Relaxed surfaces of Y2SiAl3 (R-3m)

Miller indices refer to the conventional cell with roughly a = 5.5 Å, c = 13.5 Å. A slab's termination, or an adsorbate's site, needn't be the most stable one. Unless it was free, the lattice is the bulk crystal's, which may come from another functional.

A (0001) slab (24 Al, 8 Si and 16 Y atoms), relaxed in r2SCAN:
48
Lattice="5.4778 0 0 0 9.4878 0 0 0 33.1618" pbc="T T F"
Si 0 9.46 7.751
Y 2.739 1.302 8.149
Y 0 6.571 8.215
Al 0 1.571 9.82
Al 1.382 3.954 9.805
Al 4.095 3.954 9.805
Al 2.739 6.317 9.82
Al 1.359 8.701 9.928
Al 4.119 8.701 9.928
Y 2.739 1.583 11.476
Y 0 6.318 11.484
Si 0 3.187 12.063
Si 2.739 7.876 12.132
Y 2.739 4.748 12.701
Y 0 9.485 12.724
Al 2.739 0.002 14.345
Al 1.37 2.373 14.331
Al 4.108 2.373 14.331
Al 0 4.741 14.333
Al 1.37 7.114 14.35
Al 4.108 7.114 14.35
Y 0 0.004 15.991
Y 2.739 4.74 15.992
Si 2.739 1.591 16.568
Si 0 6.316 16.594
Y 0 3.166 17.17
Y 2.739 7.902 17.171
Al 1.369 0.792 18.812
Al 4.109 0.792 18.812
Al 2.739 3.166 18.829
Al 1.369 5.533 18.83
Al 4.109 5.533 18.83
Al 0 7.905 18.817
Y 2.739 7.91 20.437
Y 0 3.159 20.461
Si 0 0.031 21.029
Si 2.739 4.72 21.098
Y 2.739 1.588 21.677
Y 0 6.323 21.685
Al 1.38 8.693 23.234
Al 4.098 8.693 23.234
Al 0 1.59 23.342
Al 2.739 6.335 23.341
Al 1.356 3.953 23.357
Al 4.121 3.953 23.357
Y 2.739 1.336 24.947
Y 0 6.604 25.013
Si 2.739 7.934 25.411

A (0001) slab (12 Al, 4 Si and 8 Y atoms), relaxed in r2SCAN with the first 12 atoms held:
24
Lattice="5.4778 0 0 -2.7389 4.7439 0 0 0 32.5877" pbc="T T F"
Si 0 3.163 12.115
Y 0 0 12.69
Al 2.739 0 14.348
Al -1.369 2.372 14.348
Al 1.369 2.372 14.348
Y 0 0 16.007
Si 2.739 1.581 16.581
Y 0 3.163 17.155
Al 1.369 0.791 18.814
Al 4.108 0.791 18.814
Al 2.739 3.163 18.814
Y 0 3.163 20.472
Si 0 0 7.69
Y 2.739 1.581 8.052
Al 0 1.574 9.783
Al -1.376 3.957 9.783
Al 1.376 3.957 9.783
Y 2.739 1.581 11.486
Si 0 0 21.126
Y 2.739 1.581 21.659
Al 0 1.595 23.349
Al -1.357 3.946 23.349
Al 1.357 3.946 23.349
Y 2.739 1.581 24.862

A (10-11) slab (12 Al, 4 Si and 8 Y atoms), relaxed in r2SCAN with the first 12 atoms held:
24
Lattice="5.4778 0 0 -2.7389 4.7372 0 0 0 31.5049" pbc="T T F"
Y 2.739 3.167 12.122
Al 0 4.73 12.675
Y 0 1.557 13.229
Si 2.739 1.57 14.911
Al -1.369 3.939 14.911
Al 1.369 3.939 14.911
Y 0 1.583 16.594
Al 2.739 3.147 17.147
Y 0 4.71 17.701
Al 1.369 2.355 19.383
Al 4.108 2.355 19.383
Si 2.739 4.724 19.383
Y 0 4.665 7.709
Al 0 1.49 7.998
Y 2.739 3.127 8.842
Al 1.362 0.784 10.399
Al 4.116 0.784 10.399
Si 0 3.126 10.407
Y 0 4.72 20.998
Al 0 1.543 21.627
Y 2.739 3.121 22.442
Si 0 3.224 23.655
Al 1.382 0.739 23.844
Al 4.096 0.739 23.844

A (10-17) slab (36 Al, 12 Si and 24 Y atoms), relaxed in r2SCAN:
72
Lattice="5.4778 0 0 0 23.8717 0 0 0 25.9487" pbc="T T F"
Al 2.739 2.448 7.852
Y 0 9.166 8.01
Y 2.739 21.059 8.006
Al 1.368 12.129 8.516
Al 4.11 12.129 8.516
Al 1.372 0.254 8.616
Al 4.106 0.254 8.616
Si 0 6.219 8.601
Si 2.739 18.056 8.592
Y 0 3.089 9.042
Y 2.739 15.037 9.125
Al 0 21.92 9.34
Y 2.739 5.221 9.412
Al 2.739 9.996 9.41
Y 0 17.161 9.536
Si 0 13.872 10.066
Si 2.739 1.706 10.379
Al 1.356 7.835 10.376
Al 4.122 7.835 10.376
Al 1.38 19.776 10.376
Al 4.098 19.776 10.376
Y 0 10.602 10.993
Y 2.739 22.527 11.005
Al 0 5.633 11.154
Al 2.739 17.583 11.154
Y 2.739 12.563 11.417
Y 0 0.595 11.514
Al 1.369 3.431 12.022
Al 4.108 3.431 12.022
Al 1.366 15.398 11.974
Al 4.112 15.398 11.974
Si 2.739 9.432 12.119
Si 0 21.368 12.126
Y 2.739 6.25 12.66
Y 0 18.214 12.674
Al 0 13.196 12.9
Al 2.739 1.227 13.048
Y 0 8.173 13.289
Y 2.739 20.081 13.275
Si 0 4.991 13.83
Si 2.739 16.926 13.823
Al 1.369 10.992 13.927
Al 4.108 10.992 13.927
Al 1.373 22.896 13.975
Al 4.105 22.896 13.975
Y 2.739 13.828 14.435
Y 0 1.86 14.532
Al 2.739 8.79 14.794
Al 0 20.712 14.795
Y 0 15.768 14.944
Y 2.739 3.821 14.955
Al 1.383 6.588 15.572
Al 4.095 6.588 15.572
Si 0 12.717 15.57
Al 1.359 18.519 15.573
Al 4.119 18.519 15.573
Si 2.739 0.551 15.882
Y 2.739 21.133 16.412
Al 0 4.427 16.538
Y 0 9.202 16.536
Al 2.739 16.375 16.609
Y 0 23.258 16.824
Y 2.739 11.335 16.907
Si 2.739 8.204 17.348
Al 1.367 14.17 17.333
Al 4.111 14.17 17.333
Al 1.371 2.295 17.433
Al 4.106 2.295 17.433
Si 0 20.239 17.357
Y 2.739 5.257 17.938
Y 0 17.235 17.943
Al 0 11.975 18.096

A (01-15) slab (30 Al, 10 Si and 20 Y atoms), relaxed in r2SCAN:
60
Lattice="9.4844 0 0 -3.1637 10.4888 0 0 0 26.9645" pbc="T T F"
Al 2.355 3.569 7.825
Y 7.107 2.129 8.496
Y 5.509 7.395 8.494
Si 4.614 4.251 8.739
Al 0.831 1.654 8.808
Al 0.027 4.322 8.803
Si 3.091 9.511 8.798
Al -0.814 6.969 8.876
Al -1.58 9.477 8.891
Y 3.888 1.126 9.038
Y 2.276 6.453 9.02
Al 7.095 5.014 9.947
Al 5.492 10.224 9.919
Y 2.355 3.573 10.948
Y 0.784 8.814 10.918
Si 1.546 0.442 11.149
Al 6.303 0.457 11.086
Al 5.489 3.082 11.062
Si -0.051 5.729 11.148
Al 4.688 5.707 11.07
Al 3.916 8.348 11.096
Y 8.647 2.61 11.388
Y 7.034 7.84 11.444
Al 3.935 1.175 12.265
Al 2.347 6.441 12.283
Y 7.097 4.987 13.232
Y 5.503 10.251 13.212
Al 1.571 1.901 13.484
Si 6.316 1.923 13.468
Al 0.774 4.525 13.482
Al -0.023 7.148 13.48
Si 4.717 7.126 13.497
Al -0.808 9.769 13.482
Y 3.936 4.062 13.733
Y 2.366 9.287 13.753
Al 8.685 2.608 14.681
Al 7.098 7.874 14.7
Y 3.998 1.209 15.521
Y 2.386 6.439 15.577
Si 1.599 3.32 15.816
Si 0.002 8.607 15.816
Al 7.117 0.702 15.868
Al 6.345 3.343 15.894
Al 5.543 5.967 15.902
Al 4.73 8.592 15.879
Y 0.764 0.235 16.047
Y -0.806 5.476 16.017
Al 3.938 4.036 17.017
Al 2.377 9.314 17.046
Y -0.728 2.596 17.944
Y -2.34 7.924 17.927
Al 2.362 2.081 18.089
Al -0.035 10.061 18.074
Al 1.522 4.727 18.162
Si 6.419 4.799 18.225
Al 0.717 7.395 18.157
Si 4.778 10.027 18.167
Y 5.523 1.654 18.471
Y 3.926 6.92 18.468
Al -0.806 5.48 19.14

A (20-25) slab (36 Al, 12 Si and 24 Y atoms), relaxed in r2SCAN:
72
Lattice="10.9555 0 0 -2.7389 11.9278 0 0 0 25.9559" pbc="T T F"
Y 5.466 5.16 8.043
Si 8.216 11.822 7.952
Y 0.008 5.126 8.063
Al 1.355 2.211 8.527
Al 9.601 2.214 8.525
Al 0.04 8.213 8.538
Al 5.435 8.223 8.539
Al 4.082 2.334 8.571
Al 6.869 2.339 8.563
Y -0.05 11.423 9.023
Y 5.526 11.425 9.024
Si 2.75 4.376 9.494
Si 8.209 4.381 9.484
Y 2.741 9.273 9.546
Y 8.21 9.315 9.452
Al 5.477 0.593 10.136
Al -0.002 0.673 10.34
Al -1.371 6.618 10.318
Al 1.372 6.608 10.34
Al 4.109 6.599 10.349
Al 6.843 6.607 10.328
Y 0.002 3.81 11.049
Y 5.477 3.825 11.052
Si 0.007 8.775 11.136
Si 5.469 8.773 11.144
Y 8.206 1.882 11.45
Y 2.749 1.884 11.453
Al -1.361 10.973 12.011
Al 1.372 10.972 11.999
Al 4.106 10.971 12.004
Al 6.835 10.972 12.013
Al 2.739 5.022 12.138
Al 8.217 5.02 12.125
Y 2.744 8.166 12.698
Y 8.212 8.17 12.653
Si 5.479 1.241 12.927
Si -0.001 1.253 13.029
Y -0.005 6.256 13.258
Y 5.482 6.252 13.303
Al 0 9.4 13.818
Al 5.477 9.402 13.83
Al 4.1 3.449 13.945
Al 6.859 3.45 13.943
Al 1.366 3.45 13.956
Al 9.588 3.451 13.952
Y 2.729 0.61 14.503
Y 8.227 0.613 14.506
Si 2.732 5.647 14.82
Si 8.225 5.649 14.812
Y 2.736 10.613 14.907
Y 8.217 10.597 14.904
Al 5.48 1.822 15.616
Al -1.37 7.823 15.607
Al 1.367 7.815 15.616
Al 4.11 7.804 15.638
Al 6.852 7.815 15.628
Al 0.001 1.901 15.82
Y -0.002 5.149 16.41
Y 5.485 5.107 16.504
Si -0.011 10.046 16.462
Si 5.485 10.041 16.471
Y 2.789 2.999 16.933
Y 8.169 2.997 16.932
Al 1.396 0.16 17.385
Al 9.564 0.155 17.393
Al 4.123 0.283 17.429
Al 6.833 0.28 17.431
Al 2.699 6.209 17.418
Al 8.259 6.199 17.417
Y 2.73 9.296 17.893
Y 8.229 9.262 17.912
Si 5.478 2.6 18.004

A (11-23) slab (30 Al, 10 Si and 20 Y atoms), relaxed in r2SCAN:
60
Lattice="9.4878 0 0 -3.1626 10.477 0 0 0 26.9736" pbc="T T F"
Al 0.128 7.11 7.806
Y 6.251 3.31 8.463
Y 4.662 8.564 8.473
Al 7.201 6.439 8.638
Al 8.732 1.194 8.7
Al 3.917 1.249 8.911
Al 2.391 6.39 8.872
Si 3.191 3.678 9.006
Y 0.166 4.257 8.989
Si 1.558 8.908 8.992
Y -1.471 9.516 9.04
Al 6.329 0.484 9.886
Al 4.766 5.692 9.912
Y 1.587 1.872 10.9
Y 0.023 7.114 10.953
Si 7.935 2.342 11.071
Al 7.154 4.987 11.051
Si 6.358 7.608 11.058
Al 5.54 10.236 11.069
Al 2.419 4.965 11.17
Al 0.812 10.215 11.155
Y 4.808 2.876 11.474
Y 3.215 8.093 11.457
Al 0.011 4.25 12.265
Al -1.584 9.515 12.267
Y 6.342 0.457 13.19
Y 4.765 5.705 13.211
Si 3.163 0.942 13.487
Al 2.376 3.551 13.482
Al 7.118 3.569 13.495
Si 1.581 6.181 13.487
Al 0.787 8.811 13.491
Al 5.532 8.792 13.478
Y -0.016 1.428 13.784
Y -1.602 6.657 13.762
Al 4.747 2.847 14.707
Al 3.151 8.112 14.709
Y -0.053 4.269 15.516
Y -1.646 9.486 15.5
Al 2.35 2.147 15.819
Al 0.743 7.397 15.803
Al 7.11 2.126 15.905
Si 6.293 4.754 15.915
Al 5.496 7.375 15.922
Si 4.715 10.02 15.902
Y 3.139 5.248 16.021
Y 4.738 0.013 16.074
Al -0.003 1.401 17.088
Al -1.603 6.67 17.061
Y 4.633 2.846 17.934
Si 1.604 3.454 17.981
Y 2.996 8.105 17.985
Si -0.029 8.684 17.967
Al 2.409 0.636 18.063
Al 0.771 5.972 18.101
Al 7.081 0.691 18.274
Al 5.449 5.923 18.335
Y 7.988 3.798 18.501
Y 6.399 9.052 18.51
Al 3.035 5.252 19.167

A (02-21) slab (30 Al, 10 Si and 20 Y atoms), relaxed in r2SCAN:
60
Lattice="5.4778 0 0 0 18.1396 0 0 0 26.9781" pbc="T T F"
Si 0 0.036 7.965
Y 0 4.924 8.511
Y 2.739 13.988 8.466
Al 0 15.728 8.632
Al 2.739 6.662 8.704
Al 1.342 2.016 8.879
Al 4.136 2.016 8.879
Al 1.402 11.104 8.858
Al 4.076 11.104 8.858
Y 2.739 17.436 8.931
Y 0 8.282 9.034
Si 2.739 4.167 9.99
Si 0 13.162 10.021
Y 2.739 9.086 10.918
Y 0 18.124 10.971
Al 1.37 6.199 11.087
Al 4.108 6.199 11.087
Al 1.365 15.257 11.061
Al 4.113 15.257 11.061
Al 2.739 1.661 11.158
Al 0 10.747 11.157
Y 0 3.31 11.436
Y 2.739 12.424 11.439
Si 0 8.244 12.248
Si 2.739 17.312 12.283
Y 2.739 4.14 13.21
Y 0 13.222 13.227
Al 1.374 1.231 13.505
Al 4.104 1.231 13.505
Al 0 5.768 13.489
Al 1.374 10.306 13.473
Al 4.104 10.306 13.473
Al 2.739 14.838 13.489
Y 2.739 7.397 13.768
Y 0 16.455 13.751
Si 0 3.293 14.73
Si 2.739 12.364 14.695
Y 0 8.227 15.542
Y 2.739 17.253 15.539
Al 0 0.79 15.821
Al 2.739 9.876 15.82
Al 1.37 5.338 15.891
Al 4.108 5.338 15.891
Al 1.365 14.419 15.917
Al 4.113 14.419 15.917
Y 0 11.553 16.007
Y 2.739 2.451 16.06
Si 2.739 7.37 16.988
Si 0 16.514 16.957
Y 0 3.255 17.945
Y 2.739 12.241 18.047
Al 1.402 0.433 18.12
Al 4.076 0.433 18.12
Al 1.342 9.521 18.099
Al 4.136 9.521 18.099
Al 2.739 4.875 18.274
Al 0 13.948 18.346
Y 0 6.613 18.468
Y 2.739 15.688 18.512
Si 0 11.501 19.013

A (01-12) slab (24 Al, 8 Si and 16 Y atoms), relaxed in r2SCAN with the first 22 atoms held:
48
Lattice="7.7426 0 0 -0.0082 7.7426 0 0 0 30.7852" pbc="T T F"
Al 1.925 1.927 12.48
Si 3.859 3.863 12.48
Al 5.793 5.799 12.48
Si 7.726 7.734 12.48
Y 4.82 0.949 13.439
Y 0.944 4.821 13.439
Al 7.73 1.925 14.416
Al 5.793 3.861 14.416
Al 3.855 5.797 14.416
Al 1.917 7.732 14.416
Y 2.898 2.901 15.393
Y 6.765 6.773 15.393
Al 5.793 1.923 16.351
Si 7.726 3.859 16.351
Al 1.917 5.795 16.351
Si 3.851 7.73 16.351
Y 0.944 0.945 17.31
Y 4.811 4.817 17.31
Al 3.855 1.921 18.287
Al 1.917 3.857 18.287
Al 7.722 5.793 18.287
Al 5.784 7.728 18.287
Y 2.816 2.819 7.725
Al 5.711 2.072 8.598
Al 2.066 5.713 8.598
Si 3.591 0.088 8.685
Si 0.085 3.591 8.685
Y 4.96 4.965 9.335
Y 0.879 0.88 9.634
Al 5.752 0.025 10.49
Al 0.019 5.752 10.49
Al 3.836 1.945 10.55
Al 1.941 3.838 10.55
Y 6.743 2.924 11.532
Y 2.917 6.746 11.532
Y 6.756 2.903 19.249
Y 2.896 6.759 19.249
Al 1.864 1.866 20.235
Si 3.919 3.923 20.185
Al 5.821 5.827 20.219
Si 7.702 7.711 20.227
Y 4.72 1.077 21.209
Y 1.072 4.721 21.209
Al 7.586 1.819 22.174
Al 5.951 3.976 22.18
Al 3.97 5.955 22.18
Al 1.811 7.588 22.174
Y 6.759 6.766 23.076

A (10-14) slab (15 Al, 5 Si and 10 Y atoms), relaxed in r2SCAN with the first 12 atoms held:
30
Lattice="5.4778 0 0 0 7.7426 0 0 0 27.6249" pbc="T T F"
Y 2.739 0.952 11.741
Y 0 2.906 11.767
Al 1.369 5.801 11.754
Al 4.108 5.801 11.754
Al 2.739 3.863 13.122
Si 0 7.734 13.122
Al 1.369 1.925 14.49
Al 4.108 1.925 14.49
Y 0 4.82 14.477
Y 2.739 6.774 14.503
Si 2.739 3.859 15.858
Al 0 7.73 15.858
Al 2.739 3.893 7.828
Si 0 7.546 7.917
Al 1.351 1.891 8.92
Al 4.127 1.891 8.92
Y 0 4.771 8.889
Y 2.739 6.83 8.899
Al 0 0.013 10.42
Si 2.739 3.829 10.46
Y 2.739 0.939 17.169
Y 0 2.911 17.195
Al 1.371 5.791 17.247
Al 4.106 5.791 17.247
Al 2.739 3.9 18.708
Si 0 7.676 18.731
Al 1.358 1.904 19.907
Al 4.12 1.904 19.907
Y 0 4.749 19.891
Y 2.739 6.856 19.872

A (21-31) slab (36 Al, 12 Si and 24 Y atoms), relaxed in r2SCAN:
72
Lattice="10.9439 0 0 -2.7534 11.9325 0 0 0 25.963" pbc="T T F"
Al 4.119 5.221 7.725
Y 4.094 0.188 8.034
Y 9.573 0.21 8.025
Al 1.315 9.086 8.48
Al 6.845 9.06 8.474
Al -0.009 2.993 8.643
Al 5.53 3.079 8.574
Si 8.239 2.968 8.745
Si 2.727 3.114 8.72
Y 6.865 5.815 9.029
Y 1.409 5.825 9.067
Al 1.366 0.902 9.429
Al 6.855 0.913 9.426
Y 4.061 7.943 9.441
Y -1.41 8.019 9.538
Al 9.575 4.742 10.146
Al 4.115 4.652 10.331
Al -0.027 10.67 10.332
Al 5.443 10.657 10.3
Si 2.665 10.649 10.36
Si 8.137 10.662 10.38
Y 4.111 1.52 11.025
Y 9.582 1.487 11.068
Al 1.346 8.459 11.12
Al 6.81 8.456 11.123
Y 1.336 3.438 11.483
Y 6.849 3.437 11.482
Si 0.001 6.284 12.025
Al 2.737 6.289 11.996
Si 5.476 6.291 12.023
Al 8.214 6.289 11.993
Al 6.828 0.304 12.137
Al 1.369 0.307 12.153
Y -1.377 9.107 12.707
Y 4.095 9.111 12.655
Al 9.57 4.096 12.946
Al 4.092 4.065 13.017
Y 1.343 10.986 13.256
Y 6.814 10.982 13.308
Al 1.35 7.853 13.81
Al 6.834 7.857 13.826
Si 2.717 1.877 13.938
Si 8.186 1.869 13.94
Al -0.019 1.872 13.967
Al 5.448 1.871 13.97
Y 1.383 4.723 14.48
Y 6.813 4.723 14.482
Al -1.381 11.634 14.843
Al 4.099 11.637 14.84
Y -1.392 6.64 14.938
Y 4.08 6.673 14.895
Al 9.547 3.508 15.632
Al -0.008 9.423 15.631
Si 2.772 9.431 15.583
Si 8.244 9.444 15.603
Al 5.466 9.436 15.663
Al 4.088 3.418 15.817
Y 4.129 0.142 16.425
Y 9.602 0.217 16.522
Al 6.807 7.247 16.537
Al 1.353 7.258 16.534
Y 1.31 2.335 16.896
Y 6.798 2.345 16.934
Si -0.009 5.046 17.243
Si 5.423 5.192 17.218
Al 2.727 5.167 17.32
Al 8.132 5.082 17.389
Al -1.35 11.007 17.483
Al 4.064 11.033 17.489
Y -1.376 7.972 17.929
Y 4.089 7.951 17.938
Al 9.543 2.939 18.238

A (0001) slab (12 Al, 4 Si and 8 Y atoms), relaxed in r2SCAN:
24
Lattice="5.4778 0 0 0 9.4878 0 0 0 24.2309" pbc="T T F"
Si 0 9.455 7.762
Y 2.739 1.278 8.156
Y 0 6.574 8.248
Al 0 1.567 9.819
Al 1.381 3.958 9.791
Al 4.097 3.958 9.791
Al 2.739 6.32 9.841
Al 1.353 8.7 9.959
Al 4.124 8.7 9.959
Y 2.739 1.591 11.448
Y 0 6.311 11.492
Si 0 3.211 12.022
Si 2.739 7.858 12.209
Y 2.739 4.758 12.739
Y 0 9.478 12.783
Al 1.386 2.369 14.272
Al 4.092 2.369 14.272
Al 2.739 0.014 14.412
Al 0 4.749 14.39
Al 1.358 7.111 14.44
Al 4.12 7.111 14.44
Y 2.739 4.495 15.983
Y 0 0.303 16.075
Si 2.739 1.614 16.468

A (0001) slab with Cl added as an adsorbate (12 Al, 1 Cl, 4 Si and 8 Y atoms), relaxed in r2SCAN with the first 15 atoms held:
25
Lattice="5.4778 0 0 0 9.4878 0 0 0 24.2309" pbc="T T F"
Si 0 9.455 6.512
Y 2.739 1.278 6.906
Y 0 6.574 6.998
Al 1.381 3.958 8.541
Al 4.097 3.958 8.541
Al 0 1.567 8.569
Al 2.739 6.32 8.591
Al 1.353 8.7 8.709
Al 4.124 8.7 8.709
Y 2.739 1.591 10.198
Y 0 6.311 10.242
Si 0 3.211 10.772
Si 2.739 7.858 10.959
Y 2.739 4.758 11.489
Y 0 9.478 11.533
Al 1.386 2.358 13.053
Al 4.092 2.359 13.053
Al 0 4.75 13.089
Al 1.35 7.107 13.142
Al 4.128 7.106 13.141
Al 2.739 0.003 13.167
Y 0 0.267 14.875
Y 2.741 4.576 14.924
Si 2.739 1.581 15.202
Cl 2.754 5.821 17.061

A (0001) slab with Cl added as an adsorbate (12 Al, 1 Cl, 4 Si and 8 Y atoms), relaxed in r2SCAN with the first 15 atoms held:
25
Lattice="5.4778 0 0 0 9.4878 0 0 0 24.2309" pbc="T T F"
Si 0 9.455 6.512
Y 2.739 1.278 6.906
Y 0 6.574 6.998
Al 1.381 3.958 8.541
Al 4.097 3.958 8.541
Al 0 1.567 8.569
Al 2.739 6.32 8.591
Al 1.353 8.7 8.709
Al 4.124 8.7 8.709
Y 2.739 1.591 10.198
Y 0 6.311 10.242
Si 0 3.211 10.772
Si 2.739 7.858 10.959
Y 2.739 4.758 11.489
Y 0 9.478 11.533
Al 1.38 2.363 13.039
Al 4.097 2.368 13.049
Al 5.476 4.742 12.997
Al 2.742 0.01 13.148
Al 1.346 7.117 13.149
Al 4.128 7.112 13.179
Y 0.004 0.259 14.83
Y 2.666 4.451 14.981
Si 2.749 1.561 15.208
Cl 0.264 4.747 16.174
